Relaxed structures: β-Al0.25In0.25Ga1.5O3/β-Al0.5In0.25Ga1.25O3 on β-Al0.25In0.25Ga1.5O3(010)

Each layer is strained to the substrate's lattice, and an alloy is one ordered cell. In a superlattice, the layers' middles were held while the interfaces relaxed.

A superlattice of the two layers (Al11Ga38In7O84), relaxed in r2SCAN:
140
Lattice="5.838 0 0 -2.8594 12.0453 0 0 0 21.3665" pbc="T T T"
In 3.003 4.105 0.009
O 0.151 6.06 0.007
O 2.943 6.251 0.015
Ga 0.004 8.017 0.011
O 0.216 10.002 0.006
O 2.745 10.091 0.004
Ga 1.29 1.794 1.515
O 1.498 3.855 1.537
O 4.407 4.023 1.534
Ga 0.062 5.036 1.539
Ga 2.992 7.277 1.541
O -1.201 8.085 1.539
O 1.394 8.237 1.534
Al 1.58 10.151 1.531
O -1.391 11.916 1.538
O 1.453 11.995 1.527
Ga 4.328 0.957 3.068
O 0.115 1.83 3.062
O 2.732 1.93 3.064
In 3.016 4.109 3.069
O 0.147 6.069 3.067
O 2.945 6.257 3.071
Ga 0.003 8.019 3.068
O 0.217 9.997 3.065
O 2.737 10.083 3.065
Ga -1.441 10.894 3.066
Ga 1.305 1.792 4.6
O 1.507 3.864 4.6
O 4.409 4.04 4.6
Ga 0.071 5.041 4.6
Ga 2.994 7.278 4.6
O -1.201 8.091 4.6
O 1.393 8.233 4.6
Al 1.579 10.138 4.6
O -1.392 11.907 4.6
O 1.449 11.978 4.6
Ga 4.331 0.953 6.133
O 0.116 1.827 6.133
O 2.735 1.93 6.133
In 3.018 4.115 6.133
O 0.149 6.07 6.133
O 2.947 6.262 6.133
Ga 0.002 8.016 6.133
O 0.218 9.994 6.133
O 2.738 10.079 6.133
Ga -1.44 10.89 6.133
Ga 1.293 1.792 7.684
O 1.501 3.855 7.664
O 4.408 4.026 7.669
Ga 0.065 5.037 7.664
Ga 2.993 7.278 7.665
O -1.199 8.084 7.665
O 1.395 8.237 7.67
Al 1.582 10.149 7.672
O -1.39 11.913 7.663
O 1.455 11.993 7.676
Ga 4.342 0.974 9.211
In 3.005 4.102 9.196
O 0.153 6.059 9.198
O 2.944 6.25 9.191
Ga 0.005 8.017 9.195
O 0.217 10.002 9.2
O 2.747 10.091 9.201
Ga -1.435 10.916 9.208
O 0.15 1.812 9.26
O 2.722 1.921 9.252
Al 1.326 1.784 10.747
O 1.482 3.797 10.723
O 4.398 4.024 10.725
Ga 0.069 5.011 10.719
Ga 2.994 7.274 10.718
O -1.199 8.081 10.72
O 1.397 8.237 10.725
Al 1.583 10.153 10.729
O -1.389 11.965 10.723
O 1.451 11.987 10.733
Ga 4.353 0.993 12.248
O 2.707 1.913 12.25
In 2.994 4.1 12.245
O 0.156 6.049 12.246
O 2.941 6.245 12.243
Ga 0.006 8.014 12.246
O 0.215 10.005 12.249
O 2.754 10.097 12.249
Ga -1.432 10.934 12.249
O 0.178 1.802 12.255
Al 1.315 1.787 13.773
O 1.476 3.79 13.767
O 4.395 4.007 13.768
Ga 0.061 5.006 13.767
Ga 2.992 7.273 13.767
O -1.199 8.074 13.768
O 1.398 8.24 13.77
Al 1.583 10.162 13.77
O -1.388 11.973 13.768
O 1.453 12.002 13.77
Ga 4.35 0.999 15.29
O 0.175 1.807 15.29
O 2.704 1.916 15.29
In 2.99 4.096 15.29
O 0.154 6.049 15.29
O 2.939 6.24 15.29
Ga 0.007 8.018 15.29
O 0.214 10.01 15.29
O 2.752 10.102 15.29
Ga -1.433 10.939 15.29
Al 1.313 1.788 16.809
O 1.474 3.789 16.809
O 4.396 4.003 16.809
Ga 0.06 5.004 16.809
Ga 2.991 7.275 16.809
O -1.201 8.077 16.809
O 1.397 8.241 16.809
Al 1.582 10.165 16.809
O -1.389 11.976 16.809
O 1.452 12.004 16.809
Ga 4.351 0.996 18.329
O 0.175 1.805 18.323
O 2.704 1.915 18.326
In 2.992 4.102 18.331
O 0.155 6.05 18.329
O 2.941 6.246 18.332
Ga 0.006 8.015 18.33
O 0.214 10.006 18.327
O 2.753 10.098 18.327
Ga -1.432 10.935 18.327
Al 1.324 1.787 19.828
O 4.397 4.021 19.848
O 1.396 8.237 19.849
Al 1.581 10.153 19.845
O 1.448 11.988 19.841
O 1.48 3.799 19.85
Ga 0.067 5.011 19.854
Ga 2.993 7.276 19.856
O -1.201 8.082 19.853
O -1.39 11.967 19.851
O 0.146 1.816 21.31
O 2.719 1.923 21.318
Ga 4.339 0.977 21.36
Ga -1.437 10.915 21.362
